Relaxed structures from a DFT study of N on C's site at the Si core of the Lomer edge dislocation in SiC (F-43m)

They can include metastable forms and reference structures, such as a clean host or a free molecule. Learned potentials proposed many of the starting structures, and made any amorphous part.

The defect in the perfect supercell (C287NSi288, charge +1), relaxed in r2SCAN:
576
Lattice="16.0065 -15.0911 0 16.0065 15.0911 0 0 0 12.3218" pbc="T T T"
C 16.005 -13.205 0
Si 17.786 -12.576 0
C 12.449 -10.691 0
C 17.785 -10.69 0
Si 14.229 -10.06 0
Si 19.564 -10.061 0
C 8.893 -8.176 0
C 14.228 -8.175 0
C 19.565 -8.174 0
Si 10.671 -7.545 0
Si 16.006 -7.545 0
Si 21.341 -7.547 0.001
C 10.671 -5.66 0
C 16.008 -5.659 0
C 21.345 -5.658 -0.001
Si 7.114 -5.031 0
Si 12.45 -5.03 0
Si 17.784 -5.03 0
Si 23.118 -5.035 0.006
C 7.114 -3.145 0
C 12.45 -3.144 0
C 17.787 -3.144 0
Si 3.558 -2.515 0
Si 8.893 -2.516 0
Si 14.228 -2.515 0
Si 19.562 -2.514 0
Si 24.888 -2.507 0.02
C 3.556 -0.629 0
C 8.892 -0.629 0
C 14.228 -0.628 0
C 19.564 -0.629 0
C 30.231 -0.63 0
Si 0.002 0.001 0
Si 5.336 -0.001 0
Si 10.671 -0.001 0
Si 16.005 0 0
Si 21.338 0.003 0.001
Si 26.681 0.004 0.006
C 5.335 1.887 0
C 10.671 1.887 0
C 16.006 1.887 0
C 21.342 1.886 0
C 26.678 1.883 -0.001
Si 7.114 2.514 0
Si 12.449 2.515 0
Si 17.784 2.516 0
Si 23.119 2.516 0
Si 28.457 2.517 0.001
C 7.114 4.403 0
C 12.449 4.404 0
C 17.785 4.402 0
C 23.121 4.399 0
Si 8.892 5.028 0
Si 14.228 5.029 0
Si 19.563 5.031 0
Si 24.899 5.031 0
C 8.892 6.921 0
C 14.228 6.917 0
C 19.564 6.916 0
Si 16.008 7.544 0
Si 21.343 7.545 0
C 16.006 9.432 0
C 21.342 9.431 0
Si 12.456 10.056 -0.001
Si 17.787 10.06 0
C 17.783 11.947 0
Si 15.119 -12.574 1.541
C 15.118 -10.689 1.54
C 20.453 -10.69 1.54
Si 11.561 -10.06 1.54
Si 16.896 -10.06 1.54
C 11.561 -8.175 1.54
C 16.897 -8.174 1.54
C 22.231 -8.174 1.54
Si 8.004 -7.546 1.54
Si 13.339 -7.545 1.54
Si 18.674 -7.546 1.54
C 8.003 -5.66 1.54
C 13.339 -5.659 1.54
C 18.676 -5.659 1.54
C 24.009 -5.66 1.541
Si 9.782 -5.03 1.54
Si 15.117 -5.03 1.54
Si 20.452 -5.032 1.541
Si 25.783 -5.035 1.545
C 4.445 -3.145 1.54
C 9.782 -3.144 1.54
C 15.119 -3.144 1.54
C 20.46 -3.145 1.536
C 25.791 -3.146 1.522
Si 6.225 -2.516 1.54
Si 11.56 -2.515 1.54
Si 16.896 -2.515 1.54
Si 22.233 -2.513 1.543
Si 27.57 -2.509 1.545
C 0.887 -0.629 1.54
C 6.224 -0.629 1.54
C 11.56 -0.628 1.54
C 16.896 -0.629 1.54
C 22.234 -0.631 1.538
C 27.567 -0.628 1.541
Si 2.669 0 1.54
Si 8.003 -0.001 1.54
Si 13.338 0 1.54
Si 18.672 0.001 1.541
Si 24.008 -0.002 1.543
Si 29.349 0.004 1.543
C 2.667 1.886 1.54
C 8.003 1.887 1.54
C 13.338 1.888 1.54
C 18.674 1.886 1.54
C 24.013 1.88 1.536
C 29.345 1.886 1.54
Si 4.446 2.514 1.54
Si 9.781 2.514 1.54
Si 15.117 2.515 1.54
Si 20.451 2.516 1.541
Si 25.79 2.517 1.541
C 9.781 4.403 1.54
C 15.117 4.402 1.54
C 20.453 4.401 1.54
C 25.789 4.4 1.54
Si 6.224 5.028 1.541
Si 11.559 5.031 1.539
Si 16.896 5.03 1.541
Si 22.231 5.03 1.54
C 11.558 6.924 1.538
C 16.895 6.917 1.541
C 22.232 6.915 1.54
Si 8.001 7.541 1.543
Si 13.34 7.545 1.54
Si 18.675 7.545 1.54
C 13.336 9.434 1.539
C 18.674 9.432 1.54
Si 15.118 10.06 1.54
Si 20.454 10.06 1.54
C 15.11 11.947 1.538
Si 16.895 12.577 1.539
C 16.006 -13.205 3.08
Si 17.786 -12.576 3.081
C 12.45 -10.689 3.08
C 17.785 -10.69 3.08
Si 14.229 -10.059 3.081
Si 19.563 -10.062 3.081
C 8.893 -8.176 3.08
C 14.229 -8.174 3.08
C 19.564 -8.175 3.08
Si 10.672 -7.545 3.08
Si 16.007 -7.545 3.08
Si 21.34 -7.548 3.081
C 10.672 -5.659 3.08
C 16.008 -5.659 3.08
C 21.342 -5.66 3.081
Si 7.114 -5.031 3.081
Si 12.45 -5.03 3.08
Si 17.785 -5.03 3.08
Si 23.117 -5.033 3.083
C 7.113 -3.145 3.081
C 12.45 -3.144 3.081
C 17.788 -3.144 3.079
C 23.123 -3.145 3.079
C 28.453 -3.143 3.079
Si 3.557 -2.516 3.08
Si 8.892 -2.516 3.081
Si 14.228 -2.515 3.081
Si 19.565 -2.514 3.08
Si 24.895 -2.512 3.082
C 3.556 -0.629 3.08
C 8.892 -0.629 3.08
C 14.228 -0.628 3.081
C 19.565 -0.629 3.08
C 24.901 -0.631 3.079
C 30.234 -0.628 3.081
Si 0.002 0.002 3.081
Si 5.336 -0.001 3.08
Si 10.671 0 3.08
Si 16.006 0 3.081
Si 21.341 0.001 3.081
Si 26.679 0.004 3.083
C 5.335 1.886 3.08
C 10.67 1.887 3.08
C 16.006 1.887 3.081
C 21.343 1.885 3.08
C 26.678 1.886 3.081
Si 7.114 2.513 3.081
Si 12.448 2.516 3.08
Si 17.784 2.516 3.081
Si 23.121 2.514 3.08
Si 28.458 2.518 3.081
C 7.114 4.401 3.08
C 12.448 4.405 3.08
C 17.785 4.402 3.081
C 23.122 4.398 3.079
Si 8.891 5.028 3.081
Si 14.227 5.03 3.08
Si 19.563 5.03 3.081
Si 24.9 5.031 3.08
C 8.892 6.917 3.081
C 14.226 6.919 3.08
C 19.563 6.916 3.081
Si 10.669 7.544 3.081
Si 16.007 7.545 3.08
Si 21.343 7.545 3.081
C 10.669 9.434 3.079
C 16.004 9.433 3.08
C 21.342 9.431 3.081
Si 12.45 10.061 3.081
Si 17.785 10.06 3.08
C 17.781 11.947 3.08
Si 14.229 12.578 3.081
Si 15.119 -12.574 4.621
C 15.118 -10.689 4.621
C 20.452 -10.69 4.621
Si 11.561 -10.059 4.621
Si 16.896 -10.06 4.621
C 11.561 -8.174 4.621
C 16.896 -8.174 4.621
C 22.231 -8.175 4.621
Si 8.004 -7.546 4.621
Si 13.339 -7.545 4.621
Si 18.674 -7.546 4.621
C 8.003 -5.66 4.621
C 13.34 -5.659 4.621
C 18.675 -5.659 4.621
C 24.01 -5.66 4.621
Si 9.782 -5.03 4.621
Si 15.118 -5.03 4.621
Si 20.451 -5.032 4.621
Si 25.786 -5.032 4.621
C 4.444 -3.145 4.621
C 9.782 -3.144 4.621
C 15.12 -3.144 4.621
C 20.455 -3.145 4.621
C 25.79 -3.145 4.621
Si 6.224 -2.516 4.621
Si 11.56 -2.515 4.621
Si 16.897 -2.515 4.621
Si 22.23 -2.514 4.621
Si 27.568 -2.512 4.621
C 0.888 -0.629 4.621
C 6.224 -0.629 4.621
C 11.56 -0.628 4.621
C 16.897 -0.629 4.621
C 22.233 -0.63 4.621
C 27.567 -0.628 4.621
Si 2.669 0 4.621
Si 8.003 -0.001 4.621
Si 13.338 0.001 4.621
Si 18.674 0 4.621
Si 24.009 0.002 4.621
Si 29.348 0.003 4.621
C 2.667 1.886 4.621
C 8.003 1.886 4.621
C 13.338 1.889 4.621
C 18.675 1.886 4.621
C 24.012 1.884 4.621
C 29.346 1.887 4.621
Si 4.446 2.514 4.621
Si 9.781 2.514 4.621
Si 15.116 2.516 4.621
Si 20.453 2.515 4.621
Si 25.789 2.518 4.621
C 9.781 4.402 4.621
C 15.116 4.403 4.621
C 20.454 4.4 4.621
C 25.789 4.401 4.621
Si 6.224 5.028 4.621
Si 11.559 5.03 4.621
Si 16.895 5.03 4.621
Si 22.232 5.029 4.621
C 11.559 6.919 4.621
C 16.895 6.918 4.621
C 22.232 6.915 4.621
Si 8.001 7.542 4.621
Si 13.338 7.545 4.621
Si 18.674 7.545 4.621
C 13.336 9.434 4.621
C 18.673 9.432 4.621
Si 15.118 10.061 4.621
Si 20.453 10.06 4.621
C 15.114 11.947 4.621
Si 16.896 12.577 4.621
C 16.006 -13.205 6.161
Si 17.786 -12.576 6.161
C 12.45 -10.689 6.161
C 17.785 -10.69 6.161
Si 14.229 -10.059 6.161
Si 19.563 -10.062 6.161
C 8.893 -8.176 6.161
C 14.229 -8.174 6.161
C 19.564 -8.175 6.161
Si 10.672 -7.545 6.161
Si 16.007 -7.545 6.161
Si 21.34 -7.548 6.16
C 10.672 -5.66 6.161
C 16.008 -5.659 6.161
C 21.342 -5.66 6.161
Si 7.114 -5.031 6.161
Si 12.45 -5.03 6.161
Si 17.785 -5.03 6.161
Si 23.117 -5.033 6.159
C 7.113 -3.145 6.161
C 12.45 -3.144 6.161
C 17.788 -3.144 6.162
C 23.123 -3.145 6.162
C 28.453 -3.143 6.162
Si 3.557 -2.516 6.161
Si 8.893 -2.516 6.161
Si 14.228 -2.515 6.161
Si 19.565 -2.515 6.161
Si 24.895 -2.512 6.16
C 3.556 -0.629 6.161
C 8.892 -0.629 6.161
C 14.228 -0.628 6.161
C 19.565 -0.629 6.162
C 24.901 -0.631 6.162
C 30.234 -0.628 6.161
Si 0.002 0.002 6.161
Si 5.336 -0.001 6.161
Si 10.671 0 6.161
Si 16.006 0 6.161
Si 21.341 0.001 6.16
Si 26.679 0.004 6.159
C 5.335 1.886 6.161
C 10.67 1.887 6.161
C 16.006 1.887 6.161
C 21.343 1.885 6.162
C 26.678 1.886 6.161
Si 7.114 2.513 6.161
Si 12.448 2.516 6.161
Si 17.784 2.516 6.161
Si 23.121 2.514 6.161
Si 28.458 2.518 6.16
C 7.114 4.401 6.161
C 12.448 4.405 6.162
C 17.785 4.402 6.161
C 23.122 4.398 6.162
Si 8.891 5.028 6.161
Si 14.227 5.03 6.161
Si 19.563 5.03 6.161
Si 24.9 5.031 6.161
C 8.892 6.917 6.161
C 14.226 6.919 6.161
C 19.563 6.916 6.161
Si 10.669 7.544 6.16
Si 16.007 7.545 6.161
Si 21.343 7.545 6.161
C 10.669 9.434 6.162
C 16.004 9.433 6.161
C 21.342 9.431 6.161
Si 12.45 10.061 6.16
Si 17.785 10.061 6.161
C 17.781 11.947 6.162
Si 14.229 12.578 6.16
Si 15.119 -12.574 7.701
C 15.118 -10.689 7.701
C 20.453 -10.69 7.701
Si 11.561 -10.06 7.701
Si 16.896 -10.06 7.701
C 11.561 -8.175 7.701
C 16.896 -8.174 7.701
C 22.231 -8.174 7.701
Si 8.004 -7.546 7.701
Si 13.339 -7.545 7.701
Si 18.674 -7.546 7.701
C 8.003 -5.66 7.701
C 13.339 -5.659 7.701
C 18.676 -5.659 7.702
C 24.009 -5.66 7.701
Si 9.782 -5.03 7.701
Si 15.117 -5.03 7.701
Si 20.452 -5.032 7.7
Si 25.783 -5.035 7.696
C 4.445 -3.145 7.701
C 9.782 -3.144 7.701
C 15.119 -3.144 7.701
C 20.46 -3.145 7.705
C 25.791 -3.146 7.719
Si 6.225 -2.516 7.701
Si 11.56 -2.515 7.701
Si 16.896 -2.515 7.701
Si 22.233 -2.513 7.699
Si 27.57 -2.509 7.696
C 0.887 -0.629 7.702
C 6.224 -0.629 7.701
C 11.56 -0.628 7.701
C 16.896 -0.629 7.701
C 22.234 -0.631 7.704
C 27.567 -0.628 7.701
Si 2.669 0 7.701
Si 8.003 -0.001 7.701
Si 13.338 0 7.701
Si 18.672 0.001 7.701
Si 24.008 -0.002 7.699
Si 29.349 0.004 7.699
C 2.667 1.886 7.701
C 8.003 1.887 7.701
C 13.338 1.888 7.701
C 18.674 1.886 7.701
C 24.013 1.88 7.705
C 29.345 1.886 7.701
Si 4.446 2.514 7.701
Si 9.781 2.514 7.701
Si 15.117 2.515 7.701
Si 20.451 2.516 7.701
Si 25.79 2.517 7.7
C 9.781 4.403 7.702
C 15.117 4.402 7.701
C 20.453 4.401 7.701
C 25.789 4.4 7.702
Si 6.224 5.028 7.701
Si 11.559 5.031 7.702
Si 16.896 5.03 7.701
Si 22.231 5.03 7.701
C 11.558 6.924 7.704
C 16.895 6.917 7.701
C 22.232 6.915 7.701
Si 8.001 7.541 7.699
Si 13.34 7.545 7.702
Si 18.675 7.545 7.701
C 13.336 9.434 7.703
C 18.674 9.432 7.701
Si 15.118 10.06 7.702
Si 20.454 10.06 7.701
C 15.11 11.947 7.704
Si 16.895 12.577 7.702
C 16.005 -13.205 9.242
Si 17.786 -12.576 9.242
C 12.449 -10.691 9.242
C 17.785 -10.69 9.242
Si 14.229 -10.06 9.241
Si 19.564 -10.061 9.241
C 8.893 -8.176 9.242
C 14.228 -8.175 9.242
C 19.565 -8.174 9.242
Si 10.671 -7.545 9.242
Si 16.006 -7.545 9.241
Si 21.341 -7.547 9.24
C 10.671 -5.66 9.242
C 16.008 -5.659 9.242
C 21.345 -5.658 9.242
Si 7.114 -5.031 9.241
Si 12.45 -5.03 9.241
Si 17.784 -5.03 9.241
Si 23.118 -5.035 9.236
C 7.114 -3.145 9.241
C 12.45 -3.144 9.241
C 17.787 -3.144 9.242
C 28.436 -3.146 9.248
Si 3.558 -2.515 9.241
Si 8.893 -2.516 9.241
Si 14.228 -2.515 9.241
Si 19.562 -2.514 9.242
Si 24.888 -2.507 9.222
C 3.556 -0.629 9.242
C 8.892 -0.629 9.241
C 14.228 -0.628 9.241
C 19.564 -0.629 9.242
C 30.231 -0.63 9.242
Si 0.002 0.001 9.241
Si 5.336 -0.001 9.241
Si 10.671 -0.001 9.241
Si 16.005 0 9.241
Si 21.338 0.003 9.241
Si 26.681 0.004 9.236
C 5.335 1.887 9.242
C 10.671 1.887 9.242
C 16.006 1.887 9.241
C 21.342 1.886 9.242
C 26.678 1.883 9.242
Si 7.114 2.514 9.241
Si 12.449 2.515 9.241
Si 17.784 2.516 9.241
Si 23.119 2.516 9.242
Si 28.457 2.517 9.24
C 7.114 4.403 9.242
C 12.449 4.404 9.242
C 17.785 4.402 9.241
C 23.121 4.399 9.242
Si 8.892 5.028 9.241
Si 14.228 5.029 9.241
Si 19.563 5.031 9.241
Si 24.899 5.031 9.241
C 8.892 6.92 9.242
C 14.228 6.917 9.241
C 19.564 6.916 9.241
Si 10.669 7.543 9.245
Si 16.008 7.544 9.241
Si 21.343 7.545 9.241
C 16.006 9.432 9.241
C 21.342 9.431 9.241
C 10.666 9.452 9.248
Si 12.456 10.056 9.242
Si 17.787 10.06 9.241
C 17.783 11.947 9.242
Si 14.23 12.579 9.244
C 23.137 -3.147 9.254
C 24.907 -0.644 9.254
Si 15.118 -12.577 10.782
C 15.116 -10.691 10.782
C 20.454 -10.687 10.782
Si 11.561 -10.06 10.782
Si 16.896 -10.061 10.782
C 11.561 -8.175 10.782
C 16.896 -8.175 10.782
C 22.235 -8.168 10.782
Si 8.004 -7.545 10.782
Si 13.339 -7.545 10.782
Si 18.674 -7.546 10.782
C 8.003 -5.66 10.782
C 13.339 -5.659 10.782
C 18.676 -5.659 10.782
C 24.018 -5.64 10.782
Si 25.788 -5.054 10.782
Si 9.782 -5.03 10.782
Si 15.117 -5.03 10.782
Si 20.451 -5.031 10.782
C 4.445 -3.145 10.782
C 9.782 -3.144 10.782
C 15.118 -3.144 10.782
C 20.457 -3.144 10.782
N 25.788 -3.144 10.782
Si 6.225 -2.516 10.782
Si 11.56 -2.515 10.782
Si 16.895 -2.515 10.782
Si 22.225 -2.51 10.782
Si 27.589 -2.507 10.782
C 0.888 -0.629 10.782
C 6.224 -0.629 10.782
C 11.56 -0.629 10.782
C 16.896 -0.628 10.782
C 22.231 -0.629 10.782
C 27.552 -0.643 10.782
Si 2.669 0 10.782
Si 8.003 -0.001 10.782
Si 13.338 0 10.782
Si 18.672 0.001 10.782
Si 24.003 0.004 10.782
Si 29.349 -0.002 10.782
C 2.668 1.887 10.782
C 8.003 1.887 10.782
C 13.338 1.887 10.782
C 18.674 1.887 10.782
C 24.011 1.883 10.782
C 29.341 1.881 10.782
Si 4.447 2.515 10.782
Si 9.781 2.514 10.782
Si 15.117 2.515 10.782
Si 20.451 2.517 10.782
Si 25.789 2.517 10.782
C 9.781 4.403 10.782
C 15.117 4.402 10.782
C 20.453 4.401 10.782
C 25.789 4.399 10.782
Si 6.226 5.03 10.782
Si 11.56 5.029 10.782
Si 16.896 5.03 10.782
Si 22.231 5.031 10.782
C 11.559 6.921 10.782
C 16.896 6.917 10.782
C 22.232 6.916 10.782
Si 8.006 7.543 10.782
Si 13.342 7.542 10.782
Si 18.675 7.545 10.782
C 13.338 9.432 10.782
C 18.674 9.432 10.782
Si 15.122 10.059 10.782
Si 20.454 10.06 10.782
C 15.113 11.946 10.782
Si 16.898 12.576 10.782
C 23.137 -3.146 12.309
C 28.436 -3.146 12.315
C 24.907 -0.643 12.309
Si 10.669 7.543 12.319
C 10.666 9.452 12.315
Si 14.23 12.579 12.319
